Relaxed structures: Fm-3m Al(100) on I4/mcm Zr2Ni(110)

15 cells of Al(100) on 5 of Zr2Ni(110), with [01-2] along [1-13]; the film is strained by +2.1% and −1.5% in the plane and −0.1% along its normal. The learned potential PET-MAD placed the film on the substrate, for up to three pairs of terminations. DFT then relaxed up to 6 Å on each side of the interface, with the rest of the substrate held and the rest of the film rigid, and the same atoms of each slab alone.

The interface (Al90Ni30Zr60), relaxed in r2SCAN+rVV10:
180
Lattice="7.8525 4.5614 0 -10.47 9.1227 0 0 0 38.4" pbc="T T F"
Zr -0.002 0.874 7.313
Zr 0 3.708 7.334
Zr 5.235 3.708 7.334
Zr -2.619 5.435 7.313
Zr 2.616 5.435 7.313
Zr -7.853 8.27 7.334
Zr -2.618 8.27 7.334
Zr 2.617 8.27 7.334
Zr -5.237 9.996 7.313
Zr -0.002 9.996 7.313
Zr -2.619 2.288 8.484
Zr 2.616 2.288 8.484
Zr -5.236 6.85 8.484
Zr -0.001 6.85 8.484
Zr -2.619 11.411 8.484
Ni -3.925 4.568 9.43
Ni -1.311 4.568 9.429
Ni 1.31 4.568 9.43
Ni 3.924 4.568 9.429
Ni 6.545 4.568 9.43
Ni -9.163 9.13 9.429
Ni -6.543 9.129 9.43
Ni -3.928 9.13 9.429
Ni -1.308 9.129 9.43
Ni 1.307 9.13 9.429
Zr -0.002 2.284 10.204
Zr -7.855 6.845 10.204
Zr -2.62 6.845 10.204
Zr 2.615 6.845 10.204
Zr -5.237 11.406 10.204
Zr -2.62 3.777 11.71
Zr 2.616 3.777 11.71
Zr -5.238 5.346 11.71
Zr -0.003 5.346 11.71
Zr 5.232 5.346 11.71
Zr -5.237 8.338 11.71
Zr -0.002 8.338 11.71
Zr -7.856 9.908 11.71
Zr -2.621 9.908 11.71
Zr -2.62 12.9 11.71
Zr 0 2.281 13.226
Zr -7.853 6.842 13.226
Zr -2.618 6.842 13.226
Zr 2.618 6.842 13.226
Zr -5.235 11.403 13.226
Ni -3.926 4.561 14.01
Ni -1.309 4.561 14.01
Ni 1.309 4.561 14.01
Ni 3.926 4.561 14.01
Ni 6.544 4.561 14.01
Ni -9.161 9.123 14.01
Ni -6.544 9.123 14.01
Ni -3.926 9.123 14.01
Ni -1.309 9.123 14.01
Ni 1.309 9.123 14.01
Zr 0.013 6.844 14.744
Zr 2.632 2.257 14.777
Zr 5.24 6.819 14.807
Zr -5.258 6.863 14.797
Zr -2.625 11.445 14.783
Zr 0.018 3.789 16.228
Zr -2.671 8.367 16.247
Zr -0.009 9.904 16.245
Zr -2.646 5.345 16.277
Zr 2.676 5.331 16.276
Zr 2.64 8.372 16.289
Zr -5.285 9.918 16.331
Zr 0.028 0.783 16.377
Zr 5.277 3.797 16.369
Zr -7.88 8.349 16.442
Zr 2.682 2.316 17.709
Zr 0.082 6.792 17.712
Zr -2.622 11.385 17.712
Zr -5.317 6.839 17.794
Zr 5.143 6.799 17.852
Ni -1.352 8.869 18.447
Ni -1.415 4.609 18.494
Ni 1.482 4.653 18.543
Ni -4.019 9.036 18.537
Ni -3.963 4.528 18.604
Ni 1.335 8.939 18.571
Ni 3.975 4.582 18.736
Ni 6.625 4.589 18.827
Ni -6.644 9.102 18.914
Ni -9.144 9.174 19.04
Zr 0.014 2.552 19.163
Zr -0.083 10.959 19.37
Zr -5.218 11.4 19.41
Zr -2.697 6.753 19.625
Zr 2.651 6.894 19.99
Al 0.041 5.486 20.197
Al -2.574 9.669 20.259
Al -5.291 5.329 20.409
Al -0.077 8.143 20.448
Al -2.634 12.247 20.412
Al 2.643 1.65 20.472
Al -2.683 3.806 20.516
Al 5.321 5.552 20.589
Al -5.102 8.173 20.553
Al 2.569 4.146 20.719
Al -7.739 8.385 21.111
Al 0.237 0.885 21.395
Al -0.353 3.529 21.842
Al -4.233 10.626 22.038
Al -1.4 6.328 22.165
Al -1.417 10.858 22.43
Al -6.69 6.266 22.54
Al -4.054 6.373 22.545
Al 1.136 5.628 22.715
Al 2.759 8.324 22.727
Al -2.725 8.566 22.744
Al 4.201 2.989 22.789
Al 3.757 5.751 22.824
Al 1.577 2.474 23.143
Al 0.071 8.297 23.139
Al -5.871 8.933 23.106
Al -3.42 12.796 23.141
Al -1.534 1.659 23.259
Al -2.432 4.224 23.257
Al -8.615 8.869 23.425
Al -0.926 6.165 24.914
Al -4.64 10.938 24.903
Al -0.326 3.471 24.983
Al 2.451 4.144 25.023
Al 1.862 6.819 25.037
Al 5.191 4.543 25.063
Al -3.729 5.51 25.144
Al 4.594 7.266 25.144
Al -6.954 7.62 25.144
Al -4.162 8.197 25.065
Al 1.395 9.522 25.076
Al -7.374 10.515 25.089
Al -1.918 11.638 25.1
Al 0.155 0.755 25.181
Al -1.456 8.947 25.156
Al -1.493 1.753 27.07
Al 1.299 2.361 27.07
Al 4.091 2.969 27.07
Al -2.017 4.49 27.07
Al 0.775 5.098 27.07
Al 3.567 5.706 27.07
Al -5.332 6.618 27.07
Al -2.54 7.226 27.07
Al 0.252 7.835 27.07
Al 3.044 8.443 27.07
Al -8.648 8.747 27.07
Al -5.856 9.355 27.07
Al -3.064 9.963 27.07
Al -0.272 10.571 27.07
Al -3.587 12.7 27.07
Al 0.164 0.686 29.078
Al -3.152 2.815 29.078
Al -0.36 3.423 29.078
Al 2.432 4.031 29.078
Al 5.224 4.639 29.078
Al -3.675 5.552 29.078
Al -0.883 6.16 29.078
Al 1.909 6.768 29.078
Al -6.991 7.68 29.078
Al -4.199 8.288 29.078
Al -1.407 8.897 29.078
Al 1.385 9.505 29.078
Al -7.514 10.417 29.078
Al -4.722 11.025 29.078
Al -1.93 11.633 29.078
Al -1.493 1.751 31.105
Al 1.299 2.359 31.105
Al 4.091 2.967 31.105
Al -2.017 4.488 31.105
Al 0.775 5.096 31.105
Al 3.567 5.704 31.105
Al -5.332 6.616 31.105
Al -2.54 7.225 31.105
Al 0.252 7.833 31.105
Al 3.044 8.441 31.105
Al -8.648 8.745 31.105
Al -5.856 9.353 31.105
Al -3.064 9.961 31.105
Al -0.272 10.57 31.105
Al -3.587 12.698 31.105

The strained slab of Fm-3m Al(100) alone (Al90), relaxed in r2SCAN+rVV10:
90
Lattice="7.8525 4.5614 0 -10.47 9.1227 0 0 0 24" pbc="T T F"
Al 0.144 0.696 6.975
Al -3.171 2.825 6.975
Al -0.379 3.433 6.975
Al 2.413 4.041 6.975
Al 5.205 4.649 6.975
Al -3.695 5.562 6.975
Al -0.903 6.17 6.975
Al 1.889 6.778 6.975
Al -7.01 7.69 6.975
Al -4.218 8.298 6.975
Al -1.426 8.907 6.975
Al 1.366 9.515 6.975
Al -7.534 10.427 6.975
Al -4.742 11.035 6.975
Al -1.95 11.643 6.975
Al -1.513 1.76 8.998
Al 1.279 2.369 8.998
Al 4.071 2.977 8.998
Al -2.037 4.497 8.998
Al 0.755 5.105 8.998
Al 3.547 5.714 8.998
Al -5.352 6.626 8.998
Al -2.56 7.234 8.998
Al 0.232 7.842 8.998
Al 3.024 8.45 8.998
Al -8.668 8.755 8.998
Al -5.876 9.363 8.998
Al -3.084 9.971 8.998
Al -0.292 10.579 8.998
Al -3.607 12.708 8.998
Al 0.145 0.697 11.02
Al -3.171 2.825 11.02
Al -0.379 3.434 11.02
Al 2.413 4.042 11.02
Al 5.205 4.65 11.02
Al -3.695 5.562 11.02
Al -0.902 6.17 11.02
Al 1.89 6.779 11.02
Al -7.01 7.691 11.02
Al -4.218 8.299 11.02
Al -1.426 8.907 11.02
Al 1.366 9.515 11.02
Al -7.534 10.428 11.02
Al -4.742 11.036 11.02
Al -1.949 11.644 11.02
Al -1.513 1.762 13.008
Al 1.279 2.37 13.008
Al 4.071 2.978 13.008
Al -2.037 4.498 13.008
Al 0.755 5.107 13.008
Al 3.547 5.715 13.008
Al -5.352 6.627 13.008
Al -2.56 7.235 13.008
Al 0.232 7.843 13.008
Al 3.024 8.452 13.008
Al -8.668 8.756 13.008
Al -5.876 9.364 13.008
Al -3.084 9.972 13.008
Al -0.292 10.58 13.008
Al -3.607 12.709 13.008
Al 0.144 0.695 15.016
Al -3.172 2.824 15.016
Al -0.38 3.432 15.016
Al 2.412 4.04 15.016
Al 5.204 4.648 15.016
Al -3.695 5.56 15.016
Al -0.903 6.169 15.016
Al 1.889 6.777 15.016
Al -7.011 7.689 15.016
Al -4.219 8.297 15.016
Al -1.427 8.905 15.016
Al 1.365 9.514 15.016
Al -7.534 10.426 15.016
Al -4.742 11.034 15.016
Al -1.95 11.642 15.016
Al -1.513 1.76 17.042
Al 1.279 2.368 17.042
Al 4.071 2.976 17.042
Al -2.037 4.497 17.042
Al 0.755 5.105 17.042
Al 3.547 5.713 17.042
Al -5.352 6.625 17.042
Al -2.56 7.233 17.042
Al 0.232 7.842 17.042
Al 3.024 8.45 17.042
Al -8.668 8.754 17.042
Al -5.876 9.362 17.042
Al -3.084 9.97 17.042
Al -0.292 10.578 17.042
Al -3.607 12.707 17.042

The interface (Al90Ni30Zr60), relaxed in r2SCAN+rVV10:
180
Lattice="7.8525 4.5614 0 -10.47 9.1227 0 0 0 38.4" pbc="T T F"
Zr -0.002 2.284 7.038
Zr -7.855 6.846 7.038
Zr -2.619 6.846 7.038
Zr 2.616 6.846 7.038
Zr -5.237 11.407 7.038
Ni -3.932 4.565 7.678
Ni -1.312 4.563 7.677
Ni 1.303 4.565 7.678
Ni 3.923 4.563 7.677
Ni 6.538 4.565 7.678
Ni -9.165 9.124 7.677
Ni -6.549 9.126 7.678
Ni -3.93 9.124 7.677
Ni -1.314 9.126 7.678
Ni 1.305 9.124 7.677
Zr -2.619 2.281 8.512
Zr 2.616 2.281 8.512
Zr -5.237 6.843 8.512
Zr -0.002 6.843 8.512
Zr -2.619 11.404 8.512
Zr -0.005 0.789 9.929
Zr -0.006 3.772 9.932
Zr 5.229 3.772 9.932
Zr -2.623 5.351 9.929
Zr 2.612 5.351 9.929
Zr -7.859 8.334 9.932
Zr -2.624 8.334 9.932
Zr 2.611 8.334 9.932
Zr -5.24 9.912 9.929
Zr -0.005 9.912 9.929
Zr -2.618 2.283 11.46
Zr 2.617 2.283 11.46
Zr -5.236 6.844 11.46
Zr -0.001 6.844 11.46
Zr -2.618 11.405 11.46
Ni -3.926 4.561 12.254
Ni -1.309 4.561 12.254
Ni 1.309 4.561 12.254
Ni 3.926 4.561 12.254
Ni 6.544 4.561 12.254
Ni -9.161 9.123 12.254
Ni -6.544 9.123 12.254
Ni -3.926 9.123 12.254
Ni -1.309 9.123 12.254
Ni 1.309 9.123 12.254
Zr 0 2.281 13.038
Zr -7.853 6.842 13.038
Zr -2.618 6.842 13.038
Zr 2.618 6.842 13.038
Zr -5.235 11.403 13.038
Zr -0.013 5.296 14.482
Zr -5.265 8.307 14.54
Zr 0.023 8.337 14.476
Zr -2.641 9.959 14.489
Zr -2.61 12.968 14.482
Zr -2.629 3.72 14.562
Zr 2.657 3.759 14.575
Zr -5.227 5.285 14.582
Zr 5.229 5.354 14.568
Zr -7.837 9.9 14.607
Zr -2.772 6.652 15.998
Zr -5.212 11.379 15.977
Zr -7.789 6.841 16.062
Zr 2.75 6.842 16.067
Zr -0.036 2.392 16.182
Ni -3.848 8.917 16.69
Ni -1.426 8.986 16.713
Ni 1.337 4.499 16.816
Ni 3.997 4.546 16.85
Ni -1.478 4.596 16.886
Ni 6.533 4.757 16.858
Ni -6.448 9.047 16.918
Ni 1.255 9.076 16.878
Ni -9.068 9.281 16.911
Ni -3.972 4.514 17.215
Zr 0.032 6.802 17.227
Zr -2.587 11.639 17.299
Zr 2.846 2.108 17.927
Zr -5.309 6.549 18.035
Zr -2.713 2.403 18.209
Zr -4.526 9.748 18.798
Zr -0.637 9.897 18.884
Zr 5.394 3.715 18.989
Zr 2.622 4.919 18.983
Zr -2.358 7.252 19.036
Zr 0.079 1.106 19.108
Zr -0.351 4.354 19.106
Zr 1.925 7.808 19.248
Zr -7.573 8.256 19.193
Al -2.542 11.944 20.034
Zr -3.708 4.696 20.486
Al -6.336 5.638 20.685
Al -4.734 7.694 20.771
Al 1.368 3.026 21
Al 3.886 6.46 20.996
Al -2.702 9.45 21.039
Al -1.44 2.774 21.145
Al -0.337 8.187 21.118
Al -6.107 10.27 21.115
Al 1.135 5.789 21.247
Al -8.839 9.495 21.425
Al 3.912 3.849 21.459
Al 6.619 4.591 21.495
Al -1.511 5.763 21.47
Al -0.578 11.297 21.598
Al 2.134 8.035 22.491
Al -3.737 6.435 23.089
Al -3.065 3.769 23.207
Al -4.319 9.162 23.235
Al 0.06 1.621 23.303
Al 2.813 2.195 23.289
Al -0.221 4.312 23.3
Al -7.051 8.581 23.252
Al -4.85 11.869 23.311
Al 2.412 5.073 23.431
Al 5.117 5.585 23.421
Al -6.619 5.859 23.41
Al -2.142 12.521 23.398
Al -0.77 7.107 23.537
Al -1.559 9.723 23.469
Al -4.853 4.8 25.221
Al -1.56 2.689 25.325
Al 1.251 3.262 25.343
Al 4.03 3.867 25.328
Al -2.107 5.382 25.305
Al 3.462 6.69 25.296
Al -5.408 7.507 25.268
Al -2.675 8.082 25.309
Al -8.745 9.629 25.299
Al -5.958 10.232 25.303
Al -3.184 10.848 25.333
Al 6.779 4.497 25.36
Al 0.719 6.001 25.41
Al 0.231 8.757 25.367
Al -0.377 11.488 25.353
Al 0.085 1.596 27.318
Al 2.877 2.205 27.318
Al -3.231 3.725 27.318
Al -0.439 4.333 27.318
Al 2.353 4.941 27.318
Al 5.145 5.55 27.318
Al -6.546 5.854 27.318
Al -3.754 6.462 27.318
Al -0.962 7.07 27.318
Al 1.83 7.678 27.318
Al -7.07 8.591 27.318
Al -4.278 9.199 27.318
Al -1.486 9.807 27.318
Al -4.801 11.936 27.318
Al -2.009 12.544 27.318
Al -1.573 2.659 29.326
Al 1.218 3.267 29.326
Al 4.011 3.875 29.326
Al 6.803 4.483 29.326
Al -4.889 4.787 29.326
Al -2.097 5.395 29.326
Al 0.695 6.004 29.326
Al 3.487 6.612 29.326
Al -5.413 7.524 29.326
Al -2.621 8.132 29.326
Al 0.172 8.74 29.326
Al -8.728 9.653 29.326
Al -5.936 10.261 29.326
Al -3.144 10.869 29.326
Al -0.352 11.477 29.326
Al 0.085 1.595 31.352
Al 2.877 2.203 31.352
Al -3.231 3.723 31.352
Al -0.439 4.331 31.352
Al 2.353 4.94 31.352
Al 5.145 5.548 31.352
Al -6.546 5.852 31.352
Al -3.754 6.46 31.352
Al -0.962 7.068 31.352
Al 1.83 7.676 31.352
Al -7.07 8.589 31.352
Al -4.278 9.197 31.352
Al -1.486 9.805 31.352
Al -4.801 11.934 31.352
Al -2.009 12.542 31.352
